Relaxed structures: F-43m TbNiSb(110) on I-42d CuGaSe2(110)

3 cells of TbNiSb(110) on 2 of CuGaSe2(110), with [1-1-2] along [1-10]; the film is strained by +2.3% and +0.9% in the plane and −0.9% along its normal. The learned potential PET-MAD placed the film on the substrate, for up to three pairs of terminations. DFT then relaxed up to 6 Å on each side of the interface, with the rest of the substrate held and the rest of the film rigid, and the same atoms of each slab alone.

The interface (24 Cu, 24 Ga, 30 Ni, 30 Sb, 48 Se and 30 Tb atoms), relaxed in r2SCAN+rVV10:
186
Lattice="4.6083 6.4309 0 -8.9742 6.4309 0 0 0 57.6" pbc="T T F"
Se -3.401 2.473 6.629
Se -5.584 8.904 6.629
Se -7.938 5.701 6.971
Se -1.146 5.7 6.971
Ga -5.898 6.819 7.549
Ga 0.893 6.819 7.549
Cu -1.494 3.41 7.574
Cu -3.676 9.841 7.574
Cu -6.474 9.459 8.771
Cu 0.317 9.459 8.771
Se 0.098 2.423 8.983
Se -4.485 5.522 8.979
Se 2.306 5.522 8.979
Ga -2.25 6.434 8.968
Ga 4.541 6.435 8.968
Se -2.085 8.853 8.983
Ga -1.067 3.226 10.939
Cu -5.586 6.423 10.924
Cu 1.205 6.423 10.924
Se -5.537 8.832 10.915
Se 1.254 8.832 10.915
Ga -3.25 9.657 10.939
Se -7.863 5.647 10.959
Se -1.071 5.647 10.959
Cu 0 0 12.917
Se 0.021 2.399 12.933
Ga -4.487 3.215 12.917
Ga 2.304 3.215 12.917
Se -4.448 5.639 12.902
Se 2.343 5.639 12.902
Cu -2.183 6.431 12.917
Se -2.161 8.83 12.933
Se -3.356 2.424 14.911
Cu -1.091 3.215 14.895
Se -1.07 5.615 14.88
Ga -5.579 6.431 14.895
Ga 1.213 6.431 14.895
Se -5.539 8.855 14.911
Cu -3.274 9.646 14.895
Se -3.253 12.045 14.88
Ga 0 0 16.873
Se 0.039 2.424 16.858
Cu -4.487 3.215 16.873
Cu 2.304 3.215 16.873
Se -4.466 5.615 16.889
Se 2.326 5.615 16.889
Ga -2.183 6.431 16.873
Se -2.144 8.855 16.858
Se -5.557 8.83 18.836
Se 1.234 8.83 18.836
Ga -1.091 3.215 18.851
Se -7.843 5.639 18.866
Se -1.052 5.639 18.866
Cu -5.579 6.431 18.851
Cu 1.213 6.431 18.851
Ga -3.274 9.646 18.851
Cu 0 0 20.829
Se 0.021 2.399 20.844
Ga -4.487 3.215 20.829
Ga 2.304 3.215 20.829
Se -4.448 5.639 20.814
Se 2.343 5.639 20.814
Cu -2.183 6.431 20.829
Se -2.161 8.83 20.844
Se -3.356 2.424 22.822
Cu -1.091 3.215 22.807
Se -1.07 5.615 22.791
Ga -5.579 6.431 22.807
Ga 1.213 6.431 22.807
Se -5.539 8.855 22.822
Cu -3.274 9.646 22.807
Se -3.253 12.045 22.791
Cu 2.226 3.234 24.718
Se -4.419 5.617 24.745
Se -2.124 8.87 24.729
Ga -0.008 0.06 24.76
Se -0.024 2.476 24.819
Cu -4.466 3.212 24.816
Se 2.347 5.627 24.828
Ga -2.113 6.454 24.818
Cu -5.614 6.677 26.559
Ga -3.386 9.629 26.641
Se -7.806 5.67 26.709
Ga -1.227 3.296 26.801
Se -0.85 5.702 26.79
Se 1.162 8.778 26.799
Se -5.702 9.046 26.841
Cu 1.474 6.39 26.989
Se -4.048 5.65 28.144
Cu 4.398 6.515 28.413
Se -2.382 9.05 28.695
Se -0.232 2.394 28.846
Cu -1.893 6.66 28.78
Ga -4.444 3.275 28.929
Ga -5.554 7.515 28.942
Se 2.422 5.484 29.037
Tb -4.996 10.135 30.628
Tb 2.344 7.933 30.731
Tb -3.735 5.77 30.959
Sb -0.681 6.859 31.076
Ni -6.076 7.496 31.15
Sb -6.675 4.879 31.226
Ni 1.448 5.235 31.192
Ni 0.096 9.489 31.194
Sb 0.978 2.756 31.301
Ni -0.811 2.086 33.137
Sb -3.058 3.631 33.208
Sb 2.989 5.807 33.162
Ni -2.303 6.395 33.232
Sb -4.537 8.007 33.182
Ni -3.746 10.66 33.171
Tb -0.118 4.786 33.325
Tb -7.621 6.881 33.326
Tb -1.51 9.006 33.268
Tb -3.807 5.827 35.415
Tb 2.273 7.962 35.411
Tb -5.254 10.122 35.418
Sb 0.694 2.625 35.461
Ni 1.501 5.318 35.462
Sb -0.771 6.919 35.479
Ni -6.024 7.461 35.461
Ni 0.039 9.592 35.465
Sb -2.215 11.178 35.461
Ni -0.822 2.093 37.645
Sb -3.07 3.689 37.644
Tb -0.047 4.756 37.645
Sb 2.994 5.832 37.644
Ni -2.277 6.381 37.645
Tb -7.566 6.9 37.645
Sb -4.525 7.976 37.644
Tb -1.503 9.043 37.645
Ni -3.733 10.668 37.645
Sb 0.689 2.617 39.856
Ni 1.482 5.309 39.858
Tb -3.807 5.828 39.858
Sb -0.766 6.904 39.856
Ni -6.037 7.452 39.858
Tb 2.257 7.971 39.858
Ni 0.027 9.596 39.858
Tb -5.262 10.115 39.858
Sb -2.221 11.191 39.856
Ni -0.822 2.093 42.071
Sb -3.07 3.689 42.069
Tb -0.047 4.756 42.071
Sb 2.994 5.832 42.069
Ni -2.277 6.381 42.071
Tb -7.566 6.9 42.071
Sb -4.525 7.976 42.069
Tb -1.503 9.043 42.071
Ni -3.733 10.668 42.071
Sb 0.689 2.617 44.282
Ni 1.482 5.309 44.283
Tb -3.807 5.828 44.283
Sb -0.766 6.904 44.282
Ni -6.037 7.452 44.283
Tb 2.257 7.971 44.283
Ni 0.027 9.596 44.283
Tb -5.262 10.115 44.283
Sb -2.221 11.191 44.282
Ni -0.822 2.093 46.496
Sb -3.07 3.689 46.495
Tb -0.047 4.756 46.496
Sb 2.994 5.832 46.495
Ni -2.277 6.381 46.496
Tb -7.566 6.9 46.496
Sb -4.525 7.976 46.495
Tb -1.503 9.043 46.496
Ni -3.733 10.668 46.496
Sb 0.696 2.62 48.722
Ni 1.459 5.297 48.71
Tb -3.816 5.822 48.702
Sb -0.759 6.907 48.722
Ni -6.06 7.441 48.71
Tb 2.248 7.965 48.702
Ni 0.004 9.584 48.71
Tb -5.271 10.109 48.702
Sb -2.214 11.195 48.722
Ni -0.882 2.065 50.728
Ni -2.337 6.353 50.728
Ni -3.792 10.64 50.728
Tb -0.014 4.767 50.914
Tb -7.533 6.91 50.914
Tb -1.469 9.054 50.914
Sb -3.007 3.716 50.978
Sb 3.056 5.86 50.978
Sb -4.463 8.004 50.978

The strained slab of F-43m TbNiSb(110) alone (30 Ni, 30 Sb and 30 Tb atoms), relaxed in r2SCAN+rVV10:
90
Lattice="4.6083 6.4309 0 -8.9742 6.4309 0 0 0 33.6" pbc="T T F"
Sb 0.767 2.701 6.804
Sb -6.752 4.845 6.804
Sb -0.688 6.989 6.804
Tb -3.757 5.894 6.883
Tb 2.307 8.038 6.883
Tb -5.212 10.181 6.883
Ni 1.488 5.356 7.088
Ni -6.031 7.5 7.088
Ni 0.032 9.643 7.088
Ni -0.863 2.126 9.054
Sb -3.024 3.755 9.05
Tb -0.026 4.811 9.063
Sb 3.039 5.899 9.05
Ni -2.318 6.413 9.054
Tb -7.545 6.955 9.063
Sb -4.48 8.042 9.05
Tb -1.481 9.099 9.063
Ni -3.774 10.7 9.055
Sb 0.71 2.675 11.274
Ni 1.521 5.375 11.282
Tb -3.788 5.885 11.268
Sb -0.746 6.962 11.274
Ni -5.998 7.518 11.281
Tb 2.275 8.029 11.268
Ni 0.065 9.662 11.282
Tb -5.243 10.172 11.268
Sb -2.201 11.249 11.274
Ni -0.792 2.155 13.473
Sb -3.04 3.75 13.471
Tb -0.018 4.817 13.473
Sb 3.023 5.894 13.471
Ni -2.248 6.442 13.473
Tb -7.537 6.961 13.473
Sb -4.496 8.037 13.471
Tb -1.473 9.104 13.473
Ni -3.703 10.729 13.473
Sb 0.719 2.678 15.684
Ni 1.512 5.37 15.686
Tb -3.777 5.889 15.686
Sb -0.736 6.965 15.684
Ni -6.007 7.514 15.686
Tb 2.286 8.033 15.686
Ni 0.056 9.658 15.686
Tb -5.232 10.176 15.686
Sb -2.192 11.253 15.684
Ni -0.792 2.155 17.898
Sb -3.04 3.75 17.897
Tb -0.018 4.817 17.898
Sb 3.023 5.894 17.897
Ni -2.248 6.442 17.898
Tb -7.537 6.961 17.898
Sb -4.496 8.037 17.897
Tb -1.473 9.104 17.898
Ni -3.703 10.729 17.898
Sb 0.719 2.678 20.109
Ni 1.512 5.37 20.111
Tb -3.777 5.889 20.111
Sb -0.736 6.965 20.109
Ni -6.007 7.514 20.111
Tb 2.286 8.033 20.111
Ni 0.056 9.658 20.111
Tb -5.232 10.176 20.111
Sb -2.192 11.253 20.109
Ni -0.792 2.155 22.324
Sb -3.04 3.75 22.322
Tb -0.018 4.817 22.324
Sb 3.023 5.894 22.322
Ni -2.248 6.442 22.324
Tb -7.537 6.961 22.324
Sb -4.496 8.037 22.322
Tb -1.473 9.104 22.324
Ni -3.703 10.729 22.324
Sb 0.726 2.682 24.549
Ni 1.488 5.359 24.537
Tb -3.786 5.883 24.529
Sb -0.729 6.969 24.549
Ni -6.03 7.502 24.537
Tb 2.277 8.027 24.529
Ni 0.033 9.646 24.537
Tb -5.242 10.171 24.529
Sb -2.184 11.256 24.549
Ni -0.852 2.127 26.556
Ni -2.307 6.414 26.556
Ni -3.763 10.701 26.556
Tb 0.016 4.828 26.742
Tb -7.503 6.972 26.742
Tb -1.44 9.115 26.742
Sb -2.978 3.778 26.806
Sb 3.086 5.921 26.806
Sb -4.433 8.065 26.806
